Relaxed structures: amorphous P0.7Zr0.3O2.35 on 4H-SiC

The learned potential PET-MAD made the insulator by melting and quenching. DFT then relaxed each cell, the stacks only partly.

A periodic stack with two interfaces, and hydrogen caps where the channel is cut (C120H24O80P20Si120Zr9), relaxed in r2SCAN:
373
Lattice="9.2284 5.328 0 -9.2284 5.328 0 0 0 45.86" pbc="T T T"
Si 4.537 2.628 -0.003
Si 3.038 5.299 0.041
Si -1.496 8.003 0.021
Si 1.549 7.982 0.008
Si 1.532 2.646 0.093
Si -6.178 5.343 0.114
Si 0.001 5.336 0.053
C -3.075 1.78 0.5
C -0.02 1.768 0.586
C -4.611 4.432 0.575
C 4.583 4.417 0.592
C -1.567 4.457 0.614
C -3.102 7.119 0.581
C 3.071 7.082 0.64
C 1.506 9.76 0.588
C 3.051 1.765 0.749
C 1.528 4.415 0.679
C 7.665 4.431 0.682
C 0.032 7.103 0.663
Si -3.07 1.779 2.457
Si -0.008 1.773 2.487
Si -4.606 4.436 2.497
Si -1.547 4.442 2.494
Si 1.536 4.435 2.537
Si 4.613 4.429 2.501
Si 7.689 4.443 2.517
Si -3.084 7.112 2.496
Si 0.009 7.109 2.524
Si 3.074 7.099 2.52
Si 1.523 9.767 2.497
Si 3.076 1.781 2.575
C -1.538 0.888 3.142
C 1.538 0.888 3.142
C -6.152 3.552 3.142
C -3.076 3.552 3.142
C 0 3.552 3.142
C 3.076 3.552 3.142
C 6.152 3.552 3.142
C -4.614 6.216 3.142
C -1.538 6.216 3.142
C 1.538 6.216 3.142
C 4.614 6.216 3.142
C 0 8.88 3.142
Si -1.538 0.888 5.036
Si 1.538 0.888 5.036
Si -6.152 3.552 5.036
Si -3.076 3.552 5.036
Si 0 3.552 5.036
Si 3.076 3.552 5.036
Si 6.152 3.552 5.036
Si -4.614 6.216 5.036
Si -1.538 6.216 5.036
Si 1.538 6.216 5.036
Si 4.614 6.216 5.036
Si 0 8.88 5.036
C -3.076 1.776 5.666
C 0 1.776 5.666
C 3.076 1.776 5.666
C -7.69 4.44 5.666
C -4.614 4.44 5.666
C -1.538 4.44 5.666
C 1.538 4.44 5.666
C 4.614 4.44 5.666
C 7.69 4.44 5.666
C -3.076 7.104 5.666
C 0 7.104 5.666
C 3.076 7.104 5.666
Si -3.076 1.776 7.554
Si 0 1.776 7.554
Si 3.076 1.776 7.554
Si -7.69 4.44 7.554
Si -4.614 4.44 7.554
Si -1.538 4.44 7.554
Si 1.538 4.44 7.554
Si 4.614 4.44 7.554
Si 7.69 4.44 7.554
Si -3.076 7.104 7.554
Si 0 7.104 7.554
Si 3.076 7.104 7.554
C 0 0 8.178
C -4.614 2.664 8.178
C -1.538 2.664 8.178
C 1.538 2.664 8.178
C 4.614 2.664 8.178
C -6.152 5.328 8.178
C -3.076 5.328 8.178
C 0 5.328 8.178
C 3.076 5.328 8.178
C 6.152 5.328 8.178
C -1.538 7.992 8.178
C 1.538 7.992 8.178
Si 0 0 10.071
Si -4.614 2.664 10.071
Si -1.538 2.664 10.071
Si 1.538 2.664 10.071
Si 4.614 2.664 10.071
Si -6.152 5.328 10.071
Si -3.076 5.328 10.071
Si 0 5.328 10.071
Si 3.076 5.328 10.071
Si 6.152 5.328 10.071
Si -1.538 7.992 10.071
Si 1.538 7.992 10.071
C -3.076 1.776 10.702
C 0 1.776 10.702
C 3.076 1.776 10.702
C -7.69 4.44 10.702
C -4.614 4.44 10.702
C -1.538 4.44 10.702
C 1.538 4.44 10.702
C 4.614 4.44 10.702
C 7.69 4.44 10.702
C -3.076 7.104 10.702
C 0 7.104 10.702
C 3.076 7.104 10.702
H -3.076 1.776 11.772
H 0 1.776 11.772
H 3.076 1.776 11.772
H -7.69 4.44 11.772
H -4.614 4.44 11.772
H -1.538 4.44 11.772
H 1.538 4.44 11.772
H 4.614 4.44 11.772
H 7.69 4.44 11.772
H -3.076 7.104 11.772
H 0 7.104 11.772
H 3.076 7.104 11.772
H -3.076 1.776 15.632
H 0 1.776 15.632
H 3.076 1.776 15.632
H -7.69 4.44 15.632
H -4.614 4.44 15.632
H -1.538 4.44 15.632
H 1.538 4.44 15.632
H 4.614 4.44 15.632
H 7.69 4.44 15.632
H -3.076 7.104 15.632
H 0 7.104 15.632
H 3.076 7.104 15.632
C -3.076 1.776 16.702
C 0 1.776 16.702
C 3.076 1.776 16.702
C -7.69 4.44 16.702
C -4.614 4.44 16.702
C -1.538 4.44 16.702
C 1.538 4.44 16.702
C 4.614 4.44 16.702
C 7.69 4.44 16.702
C -3.076 7.104 16.702
C 0 7.104 16.702
C 3.076 7.104 16.702
Si 0 0 17.333
Si -4.614 2.664 17.333
Si -1.538 2.664 17.333
Si 1.538 2.664 17.333
Si 4.614 2.664 17.333
Si -6.152 5.328 17.333
Si -3.076 5.328 17.333
Si 0 5.328 17.333
Si 3.076 5.328 17.333
Si 6.152 5.328 17.333
Si -1.538 7.992 17.333
Si 1.538 7.992 17.333
C 0 0 19.227
C -4.614 2.664 19.227
C -1.538 2.664 19.227
C 1.538 2.664 19.227
C 4.614 2.664 19.227
C -6.152 5.328 19.227
C -3.076 5.328 19.227
C 0 5.328 19.227
C 3.076 5.328 19.227
C 6.152 5.328 19.227
C -1.538 7.992 19.227
C 1.538 7.992 19.227
Si -3.076 1.776 19.85
Si 0 1.776 19.85
Si 3.076 1.776 19.85
Si -7.69 4.44 19.85
Si -4.614 4.44 19.85
Si -1.538 4.44 19.85
Si 1.538 4.44 19.85
Si 4.614 4.44 19.85
Si 7.69 4.44 19.85
Si -3.076 7.104 19.85
Si 0 7.104 19.85
Si 3.076 7.104 19.85
C -3.076 1.776 21.738
C 0 1.776 21.738
C 3.076 1.776 21.738
C -7.69 4.44 21.738
C -4.614 4.44 21.738
C -1.538 4.44 21.738
C 1.538 4.44 21.738
C 4.614 4.44 21.738
C 7.69 4.44 21.738
C -3.076 7.104 21.738
C 0 7.104 21.738
C 3.076 7.104 21.738
Si -1.538 0.888 22.369
Si 1.538 0.888 22.369
Si -6.152 3.552 22.369
Si -3.076 3.552 22.369
Si 0 3.552 22.369
Si 3.076 3.552 22.369
Si 6.152 3.552 22.369
Si -4.614 6.216 22.369
Si -1.538 6.216 22.369
Si 1.538 6.216 22.369
Si 4.614 6.216 22.369
Si 0 8.88 22.369
C -1.538 0.888 24.262
C 1.538 0.888 24.262
C -6.152 3.552 24.262
C -3.076 3.552 24.262
C 0 3.552 24.262
C 3.076 3.552 24.262
C 6.152 3.552 24.262
C -4.614 6.216 24.262
C -1.538 6.216 24.262
C 1.538 6.216 24.262
C 4.614 6.216 24.262
C 0 8.88 24.262
Si -3.075 1.788 24.898
Si 0.002 1.777 24.876
Si -7.675 4.446 24.853
Si -4.613 4.442 24.887
Si -1.543 4.419 24.929
Si 1.539 4.434 24.871
Si 4.594 4.442 24.89
Si 7.675 4.439 24.878
Si -6.128 7.11 24.921
Si -3.07 7.106 24.917
Si 0.005 7.096 24.867
Si 3.084 7.106 24.905
C 1.528 4.415 26.738
C -7.659 4.463 26.706
C -4.604 4.461 26.72
C 0.037 7.084 26.741
C -3.074 1.8 26.776
C 0.031 1.76 26.761
C 7.648 4.45 26.785
C 4.553 4.466 26.782
C -3.025 7.121 26.844
C 3.094 7.118 26.825
C -1.537 4.385 26.863
C -6.077 7.136 26.854
Si 0.018 10.636 27.239
Si 6.063 5.386 27.339
Si 1.566 8.033 27.298
Si 1.571 2.642 27.364
Si -6.098 5.332 27.442
Si 0.002 5.289 27.351
Si 2.985 5.35 27.425
Si -1.459 7.986 27.382
Si -1.518 2.555 27.512
Si -4.584 2.736 27.469
Si 4.712 2.741 27.485
Si -3.091 5.308 27.453
O 0.021 10.356 28.903
O 1.484 2.585 28.988
O -4.526 2.918 29.041
O 0.117 5.232 28.994
O -6.058 5.287 29.041
O -3.203 5.333 29.034
O 5.681 5.512 28.966
O -1.03 8.078 29.028
O 1.435 8.269 28.958
O -1.413 2.048 29.093
O 5.1 3.111 29.122
O 2.619 5.353 29.08
P 0.183 8.873 29.622
P 5.529 4.341 30.021
P 1.307 5.428 30.009
Zr -4.601 4.589 30.338
P 1.768 2.627 30.537
Zr -0.984 0.755 30.57
O 6.929 4.305 30.601
O 3.143 2.415 30.928
O 1.286 4.118 30.881
O 1.122 6.588 30.855
O 0.179 9.352 31.018
O 0.657 1.736 31.134
O 4.573 4.672 31.133
O 3.307 8.284 31.275
O -3.187 3.412 31.52
O -3.289 6.095 31.46
O -5.778 5.4 31.904
O 7.098 6.553 32.175
P -3.03 2.4 32.596
P 3.382 7.855 32.684
O 4.783 6.944 32.801
P -3.18 6.518 32.877
O -3.44 8.002 33.108
Zr 5.045 4.571 33.27
O 2.355 7.008 33.339
P -5.715 5.32 33.403
O -1.749 6.124 33.429
O -5.51 3.712 33.679
O -4.195 5.755 33.823
O -2.656 2.935 33.94
O 3.489 4.744 34.244
O -6.717 5.916 34.261
O 6.456 4.914 34.681
O 0.364 5.534 34.789
P -1.094 5.846 34.897
Zr 2.54 6.282 35.342
O -1.254 7.331 35.482
O -1.989 4.875 35.592
O 4.337 7.133 35.659
O 1.198 7.936 35.835
Zr -3.275 2.982 35.936
O -0.645 9.718 35.897
P 7.173 5.183 36.022
O -1.889 1.37 36.155
P -0.205 8.214 36.35
O -4.866 4.292 36.648
O 2.68 5.112 37.035
O 6.461 4.631 37.222
O 3.945 3.071 37.735
O -0.454 7.929 37.773
O -2.88 3.847 37.886
P -4.17 4.653 37.946
O -3.916 6.26 37.868
P 3.212 4.445 38.293
P -4.454 7.476 38.713
O 0.089 2.551 38.767
O 4.346 5.244 38.946
O 2.174 4.094 39.318
O -4.912 4.419 39.256
O -3.286 8.205 39.29
O -0.712 9.941 39.33
Zr 6.426 4.924 39.398
O -2.094 1.613 39.481
O -5.421 6.974 39.751
P -0.767 2.214 39.956
O -7.546 4.868 40.14
P 0.207 10.222 40.498
O -0.065 1.097 40.908
Zr -5.717 5.345 40.9
O -0.955 3.321 40.977
O 6.607 4.879 41.311
O -0.063 9.371 41.723
O -3.906 5.39 41.847
O 4.069 4.369 42.19
O -1.495 5.682 42.247
O -6.157 3.803 42.309
O 1.557 4.671 42.252
O -6.144 6.965 42.322
O 3.01 6.71 42.359
O -3.055 7.632 42.606
P 2.936 5.115 42.707
P -2.881 6.143 42.682
Zr -0.346 4.141 42.781
Zr -1.769 9.463 42.97
P 3.042 7.988 43.246
P -6.036 7.152 43.806
O -1.302 2.923 44.128
O 6.151 5.085 44.217
O 8.909 5.25 44.182
O -3.106 5.536 44.159
O 1.806 7.991 44.194
O 4.313 7.956 44.165
O 1.82 2.542 44.289
O 2.954 5.243 44.281
O 0.103 5.304 44.338
O -1.278 7.984 44.317
O -6.15 5.65 44.353
Si -1.503 2.71 45.727
Si 6.154 5.283 45.8
Si 9.146 5.315 45.755
Si -3.067 5.368 45.799
Si 4.579 7.971 45.836

A periodic stack with two interfaces, and hydrogen caps where the channel is cut (C120H24O80P20Si120Zr9), relaxed in r2SCAN:
373
Lattice="9.2284 5.328 0 -9.2284 5.328 0 0 0 45.6356" pbc="T T T"
Si -0.054 0.053 0.029
Si -1.57 2.65 0.042
Si 1.458 7.935 0.001
Si -4.606 7.982 0.017
Si 6.144 5.342 0.053
Si -3.077 5.361 0.101
Si -1.517 8.018 0.071
C 1.508 9.762 0.511
C 0.01 1.811 0.625
C -4.625 4.445 0.649
C 1.51 4.447 0.569
C 4.603 4.448 0.611
C -6.15 7.065 0.59
C -0.037 7.052 0.642
C 3.046 7.11 0.558
C 6.101 7.117 0.633
C -1.585 4.402 0.674
C 7.679 4.456 0.676
C -3.064 7.145 0.663
Si 0.008 1.788 2.511
Si -7.695 4.442 2.482
Si -4.616 4.439 2.523
Si -1.542 4.428 2.532
Si 1.529 4.442 2.475
Si 4.613 4.441 2.506
Si 7.687 4.441 2.541
Si -6.152 7.091 2.491
Si -3.072 7.116 2.535
Si -0.006 7.086 2.518
Si 3.07 7.1 2.491
Si 6.138 7.111 2.521
C -1.538 0.888 3.142
C 1.538 0.888 3.142
C -6.152 3.552 3.142
C -3.076 3.552 3.142
C 0 3.552 3.142
C 3.076 3.552 3.142
C 6.152 3.552 3.142
C -4.614 6.216 3.142
C -1.538 6.216 3.142
C 1.538 6.216 3.142
C 4.614 6.216 3.142
C 0 8.88 3.142
Si -1.538 0.888 5.036
Si 1.538 0.888 5.036
Si -6.152 3.552 5.036
Si -3.076 3.552 5.036
Si 0 3.552 5.036
Si 3.076 3.552 5.036
Si 6.152 3.552 5.036
Si -4.614 6.216 5.036
Si -1.538 6.216 5.036
Si 1.538 6.216 5.036
Si 4.614 6.216 5.036
Si 0 8.88 5.036
C -3.076 1.776 5.666
C 0 1.776 5.666
C 3.076 1.776 5.666
C -7.69 4.44 5.666
C -4.614 4.44 5.666
C -1.538 4.44 5.666
C 1.538 4.44 5.666
C 4.614 4.44 5.666
C 7.69 4.44 5.666
C -3.076 7.104 5.666
C 0 7.104 5.666
C 3.076 7.104 5.666
Si -3.076 1.776 7.554
Si 0 1.776 7.554
Si 3.076 1.776 7.554
Si -7.69 4.44 7.554
Si -4.614 4.44 7.554
Si -1.538 4.44 7.554
Si 1.538 4.44 7.554
Si 4.614 4.44 7.554
Si 7.69 4.44 7.554
Si -3.076 7.104 7.554
Si 0 7.104 7.554
Si 3.076 7.104 7.554
C 0 0 8.178
C -4.614 2.664 8.178
C -1.538 2.664 8.178
C 1.538 2.664 8.178
C 4.614 2.664 8.178
C -6.152 5.328 8.178
C -3.076 5.328 8.178
C 0 5.328 8.178
C 3.076 5.328 8.178
C 6.152 5.328 8.178
C -1.538 7.992 8.178
C 1.538 7.992 8.178
Si 0 0 10.071
Si -4.614 2.664 10.071
Si -1.538 2.664 10.071
Si 1.538 2.664 10.071
Si 4.614 2.664 10.071
Si -6.152 5.328 10.071
Si -3.076 5.328 10.071
Si 0 5.328 10.071
Si 3.076 5.328 10.071
Si 6.152 5.328 10.071
Si -1.538 7.992 10.071
Si 1.538 7.992 10.071
C -3.076 1.776 10.702
C 0 1.776 10.702
C 3.076 1.776 10.702
C -7.69 4.44 10.702
C -4.614 4.44 10.702
C -1.538 4.44 10.702
C 1.538 4.44 10.702
C 4.614 4.44 10.702
C 7.69 4.44 10.702
C -3.076 7.104 10.702
C 0 7.104 10.702
C 3.076 7.104 10.702
H -3.076 1.776 11.772
H 0 1.776 11.772
H 3.076 1.776 11.772
H -7.69 4.44 11.772
H -4.614 4.44 11.772
H -1.538 4.44 11.772
H 1.538 4.44 11.772
H 4.614 4.44 11.772
H 7.69 4.44 11.772
H -3.076 7.104 11.772
H 0 7.104 11.772
H 3.076 7.104 11.772
H -3.076 1.776 15.632
H 0 1.776 15.632
H 3.076 1.776 15.632
H -7.69 4.44 15.632
H -4.614 4.44 15.632
H -1.538 4.44 15.632
H 1.538 4.44 15.632
H 4.614 4.44 15.632
H 7.69 4.44 15.632
H -3.076 7.104 15.632
H 0 7.104 15.632
H 3.076 7.104 15.632
C -3.076 1.776 16.702
C 0 1.776 16.702
C 3.076 1.776 16.702
C -7.69 4.44 16.702
C -4.614 4.44 16.702
C -1.538 4.44 16.702
C 1.538 4.44 16.702
C 4.614 4.44 16.702
C 7.69 4.44 16.702
C -3.076 7.104 16.702
C 0 7.104 16.702
C 3.076 7.104 16.702
Si 0 0 17.333
Si -4.614 2.664 17.333
Si -1.538 2.664 17.333
Si 1.538 2.664 17.333
Si 4.614 2.664 17.333
Si -6.152 5.328 17.333
Si -3.076 5.328 17.333
Si 0 5.328 17.333
Si 3.076 5.328 17.333
Si 6.152 5.328 17.333
Si -1.538 7.992 17.333
Si 1.538 7.992 17.333
C 0 0 19.227
C -4.614 2.664 19.227
C -1.538 2.664 19.227
C 1.538 2.664 19.227
C 4.614 2.664 19.227
C -6.152 5.328 19.227
C -3.076 5.328 19.227
C 0 5.328 19.227
C 3.076 5.328 19.227
C 6.152 5.328 19.227
C -1.538 7.992 19.227
C 1.538 7.992 19.227
Si -3.076 1.776 19.85
Si 0 1.776 19.85
Si 3.076 1.776 19.85
Si -7.69 4.44 19.85
Si -4.614 4.44 19.85
Si -1.538 4.44 19.85
Si 1.538 4.44 19.85
Si 4.614 4.44 19.85
Si 7.69 4.44 19.85
Si -3.076 7.104 19.85
Si 0 7.104 19.85
Si 3.076 7.104 19.85
C -3.076 1.776 21.738
C 0 1.776 21.738
C 3.076 1.776 21.738
C -7.69 4.44 21.738
C -4.614 4.44 21.738
C -1.538 4.44 21.738
C 1.538 4.44 21.738
C 4.614 4.44 21.738
C 7.69 4.44 21.738
C -3.076 7.104 21.738
C 0 7.104 21.738
C 3.076 7.104 21.738
Si -1.538 0.888 22.369
Si 1.538 0.888 22.369
Si -6.152 3.552 22.369
Si -3.076 3.552 22.369
Si 0 3.552 22.369
Si 3.076 3.552 22.369
Si 6.152 3.552 22.369
Si -4.614 6.216 22.369
Si -1.538 6.216 22.369
Si 1.538 6.216 22.369
Si 4.614 6.216 22.369
Si 0 8.88 22.369
C -1.538 0.888 24.262
C 1.538 0.888 24.262
C -6.152 3.552 24.262
C -3.076 3.552 24.262
C 0 3.552 24.262
C 3.076 3.552 24.262
C 6.152 3.552 24.262
C -4.614 6.216 24.262
C -1.538 6.216 24.262
C 1.538 6.216 24.262
C 4.614 6.216 24.262
C 0 8.88 24.262
Si -3.071 1.785 24.907
Si 0.001 1.781 24.901
Si 3.082 1.783 24.921
Si -7.685 4.439 24.881
Si -4.617 4.43 24.867
Si -1.53 4.434 24.877
Si 1.541 4.433 24.943
Si 4.611 4.434 24.908
Si -3.077 7.097 24.864
Si 0.006 7.104 24.894
Si 3.078 7.099 24.909
Si -1.537 9.765 24.854
C -7.674 4.446 26.74
C -4.612 4.419 26.711
C -1.507 4.432 26.737
C -3.055 7.077 26.735
C -1.541 9.748 26.716
C -3.059 1.792 26.824
C 0.003 1.776 26.777
C 0.021 7.109 26.799
C 3.09 7.082 26.803
C 3.112 1.797 26.851
C 1.559 4.419 26.928
C 4.632 4.424 26.865
Si -3.078 5.273 27.298
Si 6.198 5.339 27.323
Si -1.53 7.982 27.306
Si 0 10.637 27.327
Si -6.12 5.32 27.364
Si -0.008 5.338 27.431
Si -4.534 7.945 27.442
Si 1.561 8.016 27.428
Si -4.618 2.683 27.459
Si -1.507 2.685 27.452
Si 3.101 5.343 27.471
Si 1.524 2.588 27.55
O -3.072 5.186 28.91
O 9.068 5.264 28.916
O -6.053 5.288 28.969
O 6.254 5.3 28.985
O -1.664 7.992 28.98
O 1.647 8.084 29.029
O -4.733 2.764 29.063
O -1.475 2.877 29.104
O -0.17 5.372 29.077
O 1.397 2.329 29.156
O 3.23 5.358 29.223
O -4.161 7.87 29.151
P -2.829 7.761 29.975
Zr -1.627 4.643 30.118
Zr -6.247 3.752 30.193
Zr 0.482 0.993 30.449
P 6.406 5.261 30.493
P 3.449 5.703 30.698
O 6.412 3.735 30.905
O -2.524 6.623 30.884
O -7.739 4.811 31.037
O 5.027 5.78 31.017
O 7.548 5.997 31.077
O 2.989 7.078 31.214
O 2.829 4.786 31.719
O -5.044 4.192 31.999
O -0.846 4.227 32.074
O 1.18 1.808 32.31
O -5.445 7.193 32.375
P 2.507 1.52 32.981
O 0.567 6.016 33.103
Zr 2.551 6.31 33.323
P -5.583 4.25 33.407
P -0.435 4.898 33.373
O -6.731 5.332 33.552
O 2.968 8.24 33.762
O 4.33 5.381 33.969
O -1.619 5.352 34.181
O 7.291 5.718 34.214
O 0.439 3.905 34.306
O 2.324 2.285 34.416
O -4.523 4.603 34.467
O -2.082 2.891 34.823
P -1.596 1.461 35.125
O 0.009 1.637 35.234
P 1.063 2.765 35.186
O 2.496 5.808 35.394
P 3.979 5.415 35.461
Zr -2.874 4.566 35.649
O -0.083 7.385 35.739
O 4.772 6.605 36.098
O 4.272 4.151 36.272
O 1.536 3.212 36.515
O -2.023 1.223 36.65
O -1.884 5.915 36.84
O -7.867 5.352 36.886
P -0.702 6.904 36.959
O -3.469 3.251 37.065
O -5.638 6.447 37.34
P 5.802 7.051 37.273
Zr 3.378 3.129 37.812
O -1.358 8.097 37.84
P -6.862 5.649 37.893
O 0.397 6.18 37.902
O -1.001 3.712 38.545
O 2.441 4.817 38.492
O 5.51 6.447 38.554
O 1.911 1.723 38.896
O -6.53 4.598 38.945
P 1.42 5.816 39.04
O 4.751 2.769 39.249
P -0.998 8.77 39.235
O -0.121 9.983 39.189
O 2.097 7.006 39.651
P -0.564 3.832 39.927
O -2.372 9.127 39.885
O -0.214 7.742 39.998
O 0.601 4.973 40.103
P 1.52 1.811 40.45
O 0.116 2.48 40.454
P -3.585 8.267 40.515
Zr 1.505 9.026 40.468
O -7.715 5.782 41.048
O 2.469 2.792 41.085
O -1.511 4.164 41.058
O -3.029 6.998 41.114
O 4.93 3.826 41.504
O 7.57 6.24 41.922
O 2.961 8.786 41.96
O -4.056 4.536 42.158
O -0.418 6.765 42.242
O 0.249 9.127 42.18
Zr -2.032 5.494 42.509
Zr 3.31 3.563 42.881
P -5.222 4.007 42.928
P -0.058 7.962 43.071
P 7.6 6.252 43.365
O -4.767 2.868 43.945
O -5.949 5.064 43.895
O 3.138 5.223 43.945
O -0.353 0.252 44.04
O -1.646 2.387 44.02
O 1.801 2.705 43.95
O 4.619 2.684 44.03
O -0.449 5.067 43.983
O 6.37 5.492 44.042
O 1.207 7.761 43.988
O -1.291 8.181 44.037
O -3.059 5.558 44.156
Si -0.099 5.249 45.544
Si -4.65 2.702 45.616
Si 1.57 2.672 45.56
Si -6.123 5.291 45.565
Si 3.056 5.319 45.576
